Relaxed surfaces of ErNiIr (Imma)

Miller indices refer to the conventional cell with roughly a = 5.0 Å, b = 5.4 Å, c = 7.3 Å. A slab's termination, or an adsorbate's site, needn't be the most stable one. Unless it was free, the lattice is the bulk crystal's, which may come from another functional.

A (001) slab with Er2Ni2 beyond the crystal's formula (8 Er, 6 Ir and 8 Ni atoms), relaxed in r2SCAN:
22
Lattice="4.9673 0 0 0 5.3494 0 0 0 27.8903" pbc="T T F"
Er 0 1.193 7.742
Ni 2.484 2.644 8.642
Ir 2.484 5.191 8.639
Er 0 3.917 9.494
Ni 1.23 1.315 10.281
Ni 3.738 1.315 10.281
Er 2.484 3.999 11.286
Ir 0 0.009 12.138
Ir 0 2.654 12.136
Er 2.484 1.331 13.032
Ni 1.242 4.012 13.945
Ni 3.725 4.012 13.945
Er 0 1.344 14.858
Ir 2.484 0.02 15.754
Ir 2.484 2.666 15.752
Er 0 4.025 16.604
Ni 1.254 1.359 17.609
Ni 3.713 1.359 17.609
Er 2.484 4.107 18.396
Ni 0 0.031 19.249
Ir 0 2.833 19.251
Er 2.484 1.481 20.148

A (001) slab (12 Er, 12 Ir and 12 Ni atoms), relaxed in r2SCAN:
36
Lattice="4.9673 0 0 0 10.6988 0 0 0 26.1327" pbc="T T F"
Ni 1.297 1.334 7.875
Ni 3.67 1.334 7.875
Er 2.484 3.974 8.461
Er 2.484 9.399 8.473
Ir 0 2.732 9.448
Ir 0 5.431 9.516
Ir 0 7.947 9.531
Ir 0 10.637 9.453
Er 2.484 1.341 10.332
Er 2.484 6.683 10.395
Ni 1.263 4.029 11.215
Ni 3.704 4.029 11.215
Ni 1.262 9.348 11.234
Ni 3.705 9.348 11.234
Er 0 1.321 12.16
Er 0 6.704 12.221
Ir 2.484 2.676 13.045
Ir 2.484 0 13.066
Ir 2.484 5.349 13.066
Ir 2.484 8.023 13.088
Er 0 3.995 13.912
Er 0 9.378 13.973
Ni 1.262 1.35 14.899
Ni 3.705 1.35 14.899
Ni 1.263 6.67 14.918
Ni 3.704 6.67 14.918
Er 2.484 4.016 15.737
Er 2.484 9.358 15.801
Ir 0 2.752 16.601
Ir 0 5.268 16.617
Ir 0 0.062 16.68
Ir 0 7.967 16.685
Er 2.484 1.3 17.66
Er 2.484 6.724 17.672
Ni 1.297 9.365 18.258
Ni 3.67 9.365 18.258

A (001) slab with Er6Ni8 beyond the crystal's formula (16 Er, 10 Ir and 18 Ni atoms), relaxed in r2SCAN:
44
Lattice="5.3494 0 0 0 9.9346 0 0 0 27.8903" pbc="T T F"
Er 1.291 0.306 7.747
Er 1.291 4.645 7.738
Ir 5.158 2.48 8.639
Ni 2.685 2.481 8.651
Ni 2.705 7.456 8.728
Ni 5.3 7.456 8.729
Er 3.979 4.999 9.5
Er 3.979 9.904 9.512
Ni 1.327 6.189 10.234
Ni 1.328 8.713 10.245
Ni 1.33 1.233 10.311
Ni 1.33 3.733 10.304
Er 3.996 2.484 11.309
Er 4.018 7.452 11.299
Ir 0.015 4.979 12.131
Ir 2.656 4.973 12.126
Ir 0.02 9.924 12.146
Ir 2.658 9.929 12.139
Er 1.329 2.488 13.037
Er 1.344 7.447 13.03
Ni 4.012 1.242 13.945
Ni 4.011 3.734 13.932
Ni 4.012 6.209 13.945
Ni 4.013 8.685 13.958
Er 1.331 4.971 14.861
Er 1.345 9.93 14.853
Ir 2.655 2.495 15.745
Ir 0.017 2.49 15.751
Ir 0.018 7.445 15.765
Ir 2.659 7.439 15.76
Er 4.028 0 16.581
Er 4.006 4.966 16.591
Ni 1.344 1.251 17.579
Ni 1.347 3.705 17.646
Ni 1.345 8.685 17.586
Ni 1.348 6.23 17.656
Er 4.045 2.514 18.378
Er 4.045 7.42 18.39
Ni 5.339 0.003 19.24
Ni 2.724 4.962 19.161
Ni 5.319 4.963 19.162
Ir 2.866 0.003 19.251
Er 1.384 2.178 20.143
Er 1.384 7.773 20.152

A (001) slab with Er2Ir2 beyond the crystal's formula (8 Er, 8 Ir and 6 Ni atoms), relaxed in r2SCAN:
22
Lattice="4.9673 0 0 0 5.3494 0 0 0 27.8903" pbc="T T F"
Er 0 1.337 7.67
Ir 2.484 2.74 8.563
Ir 2.484 5.284 8.563
Er 0 4.012 9.481
Ni 1.221 1.337 10.275
Ni 3.746 1.337 10.275
Er 2.484 4.012 11.272
Ir 0 0.01 12.139
Ir 0 2.664 12.139
Er 2.484 1.337 13.023
Ni 1.242 4.012 13.945
Ni 3.725 4.012 13.945
Er 0 1.337 14.867
Ir 2.484 0.01 15.751
Ir 2.484 2.664 15.751
Er 0 4.012 16.619
Ni 1.262 1.337 17.615
Ni 3.705 1.337 17.615
Er 2.484 4.012 18.41
Ir 0 2.74 19.327
Ir 0 5.284 19.327
Er 2.484 1.337 20.221

A (001) slab with Er2 beyond the crystal's formula (16 Er, 14 Ir and 14 Ni atoms), relaxed in r2SCAN:
44
Lattice="7.3 0 0 0.54 7.28 0 0 0 27.8903" pbc="T T F"
Er 1.072 0.666 7.681
Er 4.666 4.657 7.68
Ir 3.713 0.057 8.565
Ir 5.587 1.801 8.598
Ni 7.533 3.608 8.635
Ir 2.075 5.314 8.614
Er 2.88 2.694 9.483
Er 6.819 6.312 9.481
Ni 1.808 0.002 10.303
Ni 7.43 1.792 10.261
Ni 5.717 3.638 10.263
Ni 4.056 5.443 10.305
Er 4.621 0.902 11.272
Er 1.248 4.548 11.291
Ir 0.003 0 12.129
Ir 1.949 1.804 12.136
Ir 3.922 3.645 12.135
Ir 5.864 5.451 12.142
Er 6.583 2.728 13.02
Er 3.21 6.365 13.037
Ni 5.475 0 13.945
Ni 3.78 1.816 13.945
Ni 2.095 3.64 13.945
Ni 0.41 5.464 13.945
Er 0.98 0.915 14.853
Er 4.907 4.552 14.87
Ir 5.626 1.829 15.748
Ir 3.647 0 15.761
Ir 7.568 3.635 15.755
Ir 2.241 5.476 15.755
Er 2.942 2.733 16.6
Er 6.869 6.378 16.619
Ni 7.434 1.837 17.585
Ni 5.773 3.642 17.628
Ni 4.06 5.488 17.629
Ni 2.382 7.278 17.587
Er 4.671 0.968 18.409
Er 1.31 4.586 18.408
Ir 2.115 1.966 19.277
Ni 3.957 3.672 19.255
Ir 5.903 5.479 19.292
Ir 7.777 7.223 19.325
Er 6.824 2.623 20.211
Er 3.118 6.614 20.209

A (001) slab with Er2Ir4 beyond the crystal's formula (12 Er, 14 Ir and 10 Ni atoms), relaxed in r2SCAN:
36
Lattice="4.9673 0 0 0 10.6988 0 0 0 26.1327" pbc="T T F"
Ni 1.113 1.334 7.765
Ir 3.539 1.332 7.791
Er 2.444 3.95 8.415
Er 2.45 9.422 8.423
Ir 4.961 2.739 9.457
Ir 4.96 5.428 9.519
Ir 4.966 7.949 9.533
Ir 4.965 10.629 9.461
Er 2.426 1.34 10.324
Er 2.487 6.685 10.38
Ni 1.261 4.033 11.215
Ni 3.693 4.024 11.208
Ni 1.268 9.348 11.231
Ni 3.704 9.354 11.23
Er 4.942 1.322 12.161
Er 0.004 6.701 12.217
Ir 2.477 2.677 13.045
Ir 2.484 0 13.066
Ir 2.484 5.349 13.066
Ir 2.491 8.022 13.088
Er 4.963 3.998 13.916
Er 0.026 9.376 13.972
Ni 1.263 1.345 14.902
Ni 3.699 1.351 14.901
Ni 1.274 6.675 14.924
Ni 3.706 6.666 14.918
Er 2.481 4.014 15.753
Er 2.542 9.359 15.808
Ir 0.001 2.75 16.6
Ir 0.008 5.271 16.614
Ir 0.003 0.069 16.672
Ir 0.006 7.959 16.675
Er 2.517 1.277 17.709
Er 2.523 6.749 17.718
Ir 1.428 9.367 18.342
Ni 3.854 9.365 18.367

A (101) slab with CO added as an adsorbate (1 C, 4 Er, 4 Ir, 4 Ni and 1 O atoms), relaxed in RPBE with the first 7 atoms held:
14
Lattice="5.2256 0 0 -2.4219 4.6305 0 0 0 23.1201" pbc="T T F"
Ni 1.551 3.807 6.54
Er -1.169 2.29 6.899
Ir 1.424 2.287 8.497
Ir -2.387 4.624 8.497
Ni 0.217 4.615 8.492
Er -1.163 2.286 10.055
Ni 1.384 0.744 10.565
Er 1.536 3.864 11.136
Ir 2.778 1.529 12.637
Ni 0.224 1.583 12.591
Ir -0.991 3.93 12.873
C -1.081 2.244 13.959
Er 1.718 4.315 14.348
O -0.912 1.761 15.192

A (101) slab with CO added as an adsorbate (1 C, 4 Er, 4 Ir, 4 Ni and 1 O atoms), relaxed in RPBE with the first 7 atoms held:
14
Lattice="5.2256 0 0 -2.4219 4.6305 0 0 0 23.1201" pbc="T T F"
Ni 1.551 3.807 6.54
Er -1.169 2.29 6.899
Ir 1.424 2.287 8.497
Ir -2.387 4.624 8.497
Ni 0.217 4.615 8.492
Er -1.163 2.286 10.055
Ni 1.384 0.744 10.565
Er 1.494 3.864 11.137
Ni 0.086 1.574 12.618
Ir 2.795 1.616 12.656
Ir -1.103 3.831 12.868
C 1.393 0.894 13.943
Er 1.417 3.485 14.342
O 1.265 1.367 15.174

A (101) slab with CO added as an adsorbate (1 C, 4 Er, 4 Ir, 4 Ni and 1 O atoms), relaxed in RPBE with the first 7 atoms held:
14
Lattice="5.2256 0 0 -2.4219 4.6305 0 0 0 23.1201" pbc="T T F"
Er 1.526 3.822 6.516
Ni 0.137 1.499 7.988
Ir 2.762 1.51 7.97
Ir -1.078 3.799 7.97
Er 1.508 3.833 9.544
Ni 1.384 0.744 10.055
Er -1.163 2.286 10.565
Ir 1.438 2.278 12.137
Ir -2.374 4.613 12.129
Ni 0.206 4.618 12.086
Er -1.125 2.246 13.777
Ni 1.419 3.88 14.111
C 1.109 4.104 15.807
O 0.921 4.245 16.956

A (101) slab (4 Er, 4 Ir and 4 Ni atoms), relaxed in RPBE with the first 7 atoms held:
12
Lattice="5.2256 0 0 -2.4219 4.6305 0 0 0 23.1201" pbc="T T F"
Ni 1.551 3.807 6.54
Er -1.169 2.29 6.899
Ir 1.424 2.287 8.497
Ir -2.387 4.624 8.497
Ni 0.217 4.615 8.492
Er -1.163 2.286 10.055
Ni 1.384 0.744 10.565
Er 1.498 3.841 11.006
Ni 0.144 1.512 12.628
Ir 2.764 1.526 12.626
Ir -1.076 3.808 12.632
Er 1.534 3.859 14.061

A (001) slab (16 Er, 16 Ir and 16 Ni atoms), relaxed in r2SCAN:
48
Lattice="4.9673 0 0 0 10.6988 0 0 0 29.7503" pbc="T T F"
Ni 1.299 1.337 7.882
Ni 3.668 1.337 7.882
Er 2.484 3.975 8.464
Er 2.484 9.398 8.464
Ir 0 2.743 9.448
Ir 0 10.631 9.448
Ir 0 5.429 9.521
Ir 0 7.944 9.521
Er 2.484 1.337 10.333
Er 2.484 6.687 10.398
Ni 1.266 4.034 11.222
Ni 3.701 4.034 11.222
Ni 1.266 9.34 11.222
Ni 3.701 9.34 11.222
Er 0 1.337 12.158
Er 0 6.687 12.22
Ir 2.484 2.688 13.062
Ir 2.484 5.344 13.086
Ir 2.484 8.03 13.086
Ir 2.484 10.686 13.062
Er 0 3.998 13.943
Er 0 9.375 13.943
Ni 1.241 1.337 14.856
Ni 3.727 1.337 14.856
Ni 1.243 6.687 14.895
Ni 3.724 6.687 14.895
Er 2.484 4.026 15.807
Er 2.484 9.347 15.807
Ir 0 2.681 16.664
Ir 0 5.337 16.688
Ir 0 8.037 16.688
Ir 0 10.693 16.664
Er 2.484 1.337 17.53
Er 2.484 6.687 17.593
Ni 1.218 3.99 18.528
Ni 3.75 3.99 18.528
Ni 1.218 9.383 18.528
Ni 3.75 9.383 18.528
Er 0 1.337 19.353
Er 0 6.687 19.417
Ir 2.484 0.08 20.229
Ir 2.484 2.595 20.229
Ir 2.484 5.282 20.303
Ir 2.484 8.092 20.303
Er 0 4.049 21.287
Er 0 9.324 21.287
Ni 1.185 6.687 21.868
Ni 3.783 6.687 21.868

A (001) slab (8 Er, 8 Ir and 8 Ni atoms), relaxed in r2SCAN with the first 9 atoms held:
24
Lattice="4.9673 0 0 0 5.3494 0 0 0 28.8203" pbc="T T F"
Er 0 1.337 12.188
Ir 2.484 0 13.066
Ir 2.484 2.675 13.066
Er 0 4.012 13.945
Ni 1.242 1.337 14.875
Ni 3.725 1.337 14.875
Er 2.484 4.012 15.805
Ir 0 0 16.684
Ir 0 2.675 16.684
Ni 1.29 1.337 7.865
Ni 3.677 1.337 7.865
Er 2.484 4.012 8.381
Ir 0 2.699 9.478
Ir 0 5.325 9.478
Er 2.484 1.337 10.32
Ni 1.267 4.012 11.235
Ni 3.701 4.012 11.235
Er 2.484 1.337 17.555
Ni 1.221 4.012 18.544
Ni 3.746 4.012 18.544
Er 0 1.337 19.346
Ir 2.484 0.064 20.258
Ir 2.484 2.61 20.258
Er 0 4.012 21.153

A (101) slab (16 Er, 16 Ir and 16 Ni atoms), relaxed in r2SCAN:
48
Lattice="5.139 0 0 -0.4294 9.1355 0 0 0 31.6603" pbc="T T F"
Ni 5.029 1.534 7.789
Er 2.509 0.157 8.141
Er -0.18 4.46 8.232
Ni 1.166 2.297 9.711
Ir 3.727 2.304 9.713
Ir 2.332 4.584 9.726
Ir 0.96 6.82 9.699
Ni 3.507 6.827 9.728
Ir 4.708 9.102 9.656
Er 2.111 9.083 11.222
Er 4.855 4.555 11.284
Ni 2.378 3.034 11.744
Ni 4.748 7.58 11.713
Er 5.046 1.492 12.201
Er 2.229 6.07 12.248
Ir 2.41 1.469 13.771
Ir 1.01 3.747 13.8
Ni 3.578 3.749 13.798
Ir 4.756 6.038 13.794
Ni 0.8 8.319 13.765
Ir 3.375 8.32 13.764
Er 4.916 1.437 15.317
Er 2.133 5.992 15.342
Ni 4.775 4.487 15.846
Ni 1.998 9.039 15.815
Er 2.286 2.953 16.344
Er 4.64 7.534 16.318
Ir 1.053 0.643 17.86
Ni 3.624 0.641 17.862
Ir 4.791 2.921 17.889
Ni 0.834 5.207 17.895
Ir 3.398 5.205 17.896
Ir 2.016 7.487 17.867
Er 4.544 7.455 19.413
Er 2.156 2.897 19.459
Ni 4.824 1.356 19.917
Ni 2.025 5.946 19.947
Er 4.661 4.442 20.439
Er 1.918 8.971 20.376
Ni 0.897 2.093 21.949
Ir 3.475 2.086 21.948
Ni 3.265 6.698 21.932
Ir 4.44 8.942 21.934
Ir 2.065 4.424 22.004
Ir 0.674 6.705 21.961
Er 1.814 9.065 23.429
Er 4.693 4.233 23.519
Ni 2.173 2.855 23.872

A (110) slab (16 Er, 16 Ir and 16 Ni atoms), relaxed in r2SCAN:
48
Lattice="7.2352 0 0 0 7.3 0 0 0 29.84" pbc="T T F"
Er 2.665 2.848 7.816
Ni 1.955 0.226 8.712
Ir 0.115 2.181 8.673
Ni 5.298 3.618 8.67
Ir 3.395 5.489 8.688
Er 0.54 4.959 9.102
Er 4.74 0.696 9.293
Ir 0.016 0.077 10.372
Ni 1.885 1.826 10.449
Ni 5.371 5.441 10.388
Ir 3.637 3.565 10.452
Er 6.407 2.725 11.211
Er 2.681 6.284 11.235
Ir 3.67 1.63 12.18
Ni 1.844 3.513 12.225
Ir 0.023 5.35 12.154
Ni 5.435 7.157 12.187
Er 0.89 0.717 13.095
Er 4.528 4.36 13.102
Ni 5.446 1.546 14.019
Ir 0.002 3.406 14.003
Ni 1.818 5.218 14.002
Ir 3.646 7.016 14.029
Er 2.757 2.396 14.906
Er 6.374 6.054 14.934
Ir 0.029 1.434 15.811
Ni 5.435 3.232 15.838
Ir 3.62 5.044 15.837
Ni 1.829 6.904 15.821
Er 4.508 0.433 16.745
Er 0.91 4.09 16.738
Ni 5.462 4.937 17.615
Ni 1.818 1.293 17.653
Ir 3.64 3.1 17.686
Ir 0.052 6.82 17.66
Er 6.299 2.166 18.605
Er 2.789 5.725 18.629
Ir 0.02 4.885 19.388
Ni 5.503 6.624 19.391
Ir 3.634 1.073 19.468
Ni 1.754 3.009 19.452
Er 1.122 0.454 20.547
Er 4.158 3.491 20.738
Ni 5.572 0.924 21.128
Ir 7.013 2.961 21.152
Ni 1.68 4.832 21.17
Ir 3.732 6.269 21.167
Er 6.282 5.602 22.024

A (011) slab (16 Er, 16 Ir and 16 Ni atoms), relaxed in r2SCAN with the first 26 atoms held:
48
Lattice="4.9673 0 0 0 8.998 0 0 0 32.4855" pbc="T T F"
Er 2.484 1.502 11.941
Er 0 6.001 11.941
Ir 0 0 12.494
Ir 2.484 4.499 12.494
Er 0 2.997 13.047
Er 2.484 7.496 13.047
Ni 1.242 0.659 14.645
Ni 3.725 0.659 14.645
Ir 2.484 2.909 14.645
Ni 1.242 5.158 14.645
Ni 3.725 5.158 14.645
Ir 0 7.408 14.645
Er 0 2.82 16.243
Er 2.484 7.319 16.243
Ir 2.484 1.319 16.796
Ir 0 5.818 16.796
Er 2.484 4.316 17.349
Er 0 8.815 17.349
Ni 1.242 1.978 18.946
Ni 3.725 1.978 18.946
Ir 0 4.228 18.946
Ni 1.242 6.477 18.946
Ni 3.725 6.477 18.946
Ir 2.484 8.727 18.946
Er 2.484 4.139 20.544
Er 0 8.638 20.544
Er 0 0.067 7.756
Ir 0 2.912 8.191
Ir 2.484 7.847 8.295
Er 2.484 1.959 8.68
Er 0 5.788 8.659
Ir 2.484 6.083 10.288
Ir 0 1.584 10.423
Ni 1.224 3.832 10.415
Ni 3.743 3.832 10.415
Ni 1.242 8.306 10.403
Ni 3.725 8.306 10.403
Ir 0 2.63 21.079
Ir 2.484 7.138 21.067
Er 2.484 1.139 21.574
Er 0 5.609 21.958
Ni 1.293 3.243 23.133
Ni 3.674 3.243 23.133
Ir 2.484 5.499 23.102
Ni 1.27 7.911 23.12
Ni 3.698 7.911 23.12
Ir 0 1.041 23.261
Er 2.484 1.097 24.672

A (013) slab (20 Er, 20 Ir and 20 Ni atoms), relaxed in r2SCAN:
60
Lattice="9.1456 0 0 -2.6979 9.5612 0 0 0 26.273" pbc="T T F"
Ir 2.336 0.673 7.966
Er 6.859 1.887 8.405
Er 5.567 6.762 8.422
Ir 0.056 0.017 8.819
Er 0.965 2.948 8.787
Ir -1.254 4.82 8.84
Er -0.309 7.569 8.768
Ni 4.544 0.016 8.874
Ni 3.896 2.372 8.876
Ni 3.26 4.863 8.916
Ni 2.6 7.099 8.916
Ir 5.51 4.118 9.778
Ir 4.108 8.904 9.759
Er 2.206 0.623 10.696
Er 0.854 5.409 10.74
Ni 8.329 1.08 10.92
Ni 6.322 8.214 10.922
Ni 7.648 3.434 10.963
Ir 3.107 3.47 10.956
Ni 6.969 5.847 10.967
Ir 1.742 8.223 10.965
Er 5.296 1.488 11.179
Er 3.951 6.28 11.198
Ir 0.75 2.791 12.002
Ir -0.612 7.572 12.026
Er 5.374 4.095 12.837
Er 4.02 8.877 12.841
Ni 2.989 2.139 13.133
Ir 7.565 2.119 13.135
Ni 2.308 4.522 13.137
Ni 1.627 6.906 13.14
Ir 6.197 6.926 13.138
Ni 0.959 9.303 13.137
Er 0.596 0.167 13.432
Er -0.757 4.949 13.436
Ir 5.228 1.472 14.247
Ir 3.867 6.253 14.271
Er 0.665 2.765 15.075
Er -0.68 7.556 15.094
Ir 2.874 0.822 15.308
Ni 6.793 3.198 15.306
Ir 1.509 5.574 15.317
Ni 6.114 5.61 15.31
Ni 7.439 0.83 15.351
Ni 5.432 7.965 15.353
Er 3.762 3.636 15.533
Er 2.41 8.421 15.577
Ir 0.508 0.14 16.514
Ir -0.894 4.926 16.495
Ni 2.016 1.945 17.357
Ni 1.356 4.182 17.357
Ir 5.87 4.225 17.433
Ni 0.72 6.673 17.397
Ni 0.072 9.029 17.399
Er 4.925 1.475 17.505
Er 3.651 6.097 17.486
Ir 4.56 9.027 17.454
Er 8.194 2.282 17.851
Er 6.903 7.158 17.868
Ir 2.28 8.371 18.307

A (211) slab (20 Er, 20 Ir and 20 Ni atoms), relaxed in r2SCAN:
60
Lattice="8.998 0 0 2.6374 9.9339 0 0 0 26.0342" pbc="T T F"
Ir 7.362 1.817 7.967
Er 2.836 0.511 8.363
Er 4.215 5.311 8.39
Ni 5.197 2.417 8.806
Er 7.514 4.431 8.789
Ni 6.526 7.416 8.804
Ir 0.043 0.016 8.857
Ni 9.646 2.465 8.873
Ir 10.34 5.064 8.899
Ni 2.017 7.405 8.908
Er 8.751 9.375 8.873
Ir 2.899 3.099 9.739
Ir 4.275 8.048 9.73
Er 7.449 1.73 10.646
Er 8.796 6.663 10.629
Ir 4.442 1.194 10.828
Ni 5.147 3.718 10.843
Ir 5.788 6.139 10.784
Ni 6.47 8.691 10.839
Ni 9.672 3.727 10.921
Ni 11.002 8.694 10.91
Er 1.493 0.794 11.153
Er 2.827 5.757 11.162
Ir 7.402 4.361 11.901
Ir 8.722 9.32 11.894
Er 3.023 2.974 12.707
Er 4.341 7.945 12.719
Ir 8.998 2.484 13.017
Ni 5.158 4.974 13.005
Ni 9.65 4.975 13.01
Ir 10.317 7.451 13.017
Ni 6.478 9.928 13.029
Ni 10.983 9.926 13.024
Er 5.975 1.994 13.327
Er 7.294 6.957 13.315
Ir 1.596 0.606 14.133
Ir 2.914 5.582 14.141
Er 7.505 4.174 14.881
Er 8.809 9.144 14.872
Ni 8.323 1.241 15.113
Ni 9.631 6.208 15.124
Ni 3.851 1.25 15.192
Ir 4.556 3.774 15.207
Ni 5.166 6.21 15.195
Ir 5.848 8.763 15.25
Er 1.549 3.238 15.388
Er 2.84 8.239 15.405
Ir 6.099 1.869 16.295
Ir 7.36 6.854 16.304
Ni 9.618 7.497 17.126
Ir 10.293 9.837 17.135
Er 1.484 0.537 17.246
Ni 8.35 2.503 17.161
Ni 3.801 2.551 17.228
Ir 8.955 4.952 17.178
Er 2.884 5.526 17.161
Ni 5.109 7.485 17.23
Er 7.421 9.591 17.644
Er 6.162 4.456 17.672
Ir 1.636 3.151 18.067

A (121) slab (20 Er, 20 Ir and 20 Ni atoms), relaxed in r2SCAN:
60
Lattice="8.7039 0 0 2.889 9.8636 0 0 0 26.4768" pbc="T T F"
Ni 9.558 7.934 7.992
Er 3.563 1.453 8.43
Er 5.008 6.504 8.437
Er 6.727 0.722 8.822
Ir 5.984 3.677 8.839
Er 8.128 5.54 8.849
Ir 7.407 8.599 8.81
Ir 0.875 1.296 8.927
Ni 1.576 3.638 8.943
Ir 2.287 6.17 8.889
Ni 2.96 8.599 8.908
Ni 3.685 4.269 9.919
Ni 5.089 9.198 9.893
Er 7.948 2.932 10.737
Er 9.379 7.877 10.72
Ir 5.033 2.411 10.939
Ir 6.479 7.338 10.931
Ni 5.754 4.897 11.042
Ir 10.143 4.928 11.023
Ni 7.202 9.83 11.013
Ir 11.579 9.862 11.028
Er 2.173 1.998 11.303
Er 3.605 6.935 11.296
Ni 6.465 0.616 12.092
Ni 7.914 5.558 12.072
Er 3.543 4.214 12.975
Er 4.989 9.144 12.971
Ir 4.256 1.247 13.237
Ni 8.603 1.258 13.235
Ir 9.326 3.722 13.238
Ir 5.693 6.197 13.24
Ni 10.049 6.186 13.241
Ir 10.771 8.654 13.238
Er 6.406 3.23 13.502
Er 7.849 8.164 13.506
Ni 2.035 1.886 14.404
Ni 3.484 6.828 14.384
Er 6.344 0.509 15.18
Er 7.776 5.446 15.174
Ni 4.195 2.547 15.435
Ir 9.962 7.446 15.448
Ir 3.47 0.105 15.546
Ir 8.51 2.516 15.454
Ir 4.916 5.033 15.537
Ni 5.636 7.477 15.464
Er 2 4.512 15.74
Er 3.459 9.431 15.756
Ni 6.264 3.175 16.558
Ni 7.749 8.109 16.584
Ni 8.373 3.806 17.534
Ir 9.074 6.148 17.549
Ir 7.662 1.274 17.588
Er 1.821 1.904 17.627
Ir 3.965 3.767 17.638
Ni 9.878 8.708 17.569
Er 3.222 6.722 17.654
Ir 5.431 8.709 17.667
Er 4.941 0.94 18.04
Er 6.386 5.991 18.047
Ni 3.28 9.373 18.485

A (103) slab (20 Er, 20 Ir and 20 Ni atoms), relaxed in r2SCAN:
60
Lattice="8.7039 0 0 3.2877 10.1811 0 0 0 26.1276" pbc="T T F"
Ni 6.688 2.056 7.996
Er 2.537 3.291 8.34
Er 4.151 8.604 8.376
Ni 8.74 1.388 8.789
Ni 10.409 6.511 8.805
Ir 4.456 1.358 8.856
Ir 5.281 3.925 8.86
Er 8.105 4.42 8.874
Ir 6.07 6.505 8.892
Ir 6.869 8.978 8.891
Er 9.723 9.491 8.878
Ni 2.199 0.684 9.793
Ni 3.833 5.801 9.783
Er 6.652 2.073 10.65
Er 8.263 7.159 10.618
Ir 0.845 2.566 10.841
Ir 1.639 5.059 10.814
Ir 11.174 7.663 10.843
Ni 4.335 0.005 10.943
Ni 5.971 5.096 10.942
Ir 3.281 10.155 10.853
Er 3.75 3.017 11.183
Er 5.366 8.09 11.209
Ni 8.123 4.408 11.94
Ni 9.761 9.493 11.951
Er 2.144 0.719 12.75
Er 3.784 5.797 12.769
Ir 5.074 1.172 13.064
Ni 1.549 3.726 13.056
Ir 5.894 3.723 13.072
Ir 6.718 6.263 13.064
Ni 3.183 8.799 13.072
Ir 7.542 8.802 13.055
Er 8.004 1.625 13.378
Er 9.652 6.728 13.359
Ni 3.675 3.033 14.177
Ni 5.314 8.118 14.187
Er 8.07 4.435 14.918
Er 9.687 9.508 14.945
Ni 5.813 2.34 15.184
Ni 7.465 7.429 15.186
Ir 1.451 2.37 15.275
Ir 2.262 4.862 15.284
Ir 3.093 7.467 15.314
Ir 3.887 9.96 15.286
Er 3.497 0.271 15.478
Er 5.174 5.366 15.51
Ni 7.95 1.66 16.335
Ni 9.603 6.725 16.345
Er 3.713 3.034 17.249
Ir 6.567 3.548 17.237
Ir 7.366 6.02 17.236
Ni 1.409 0.956 17.339
Ir 5.692 0.986 17.271
Ni 3.027 6.015 17.323
Er 5.332 8.105 17.253
Ir 8.155 8.6 17.268
Er 9.285 3.921 17.752
Er 10.899 9.234 17.788
Ni 3.46 0.288 18.132
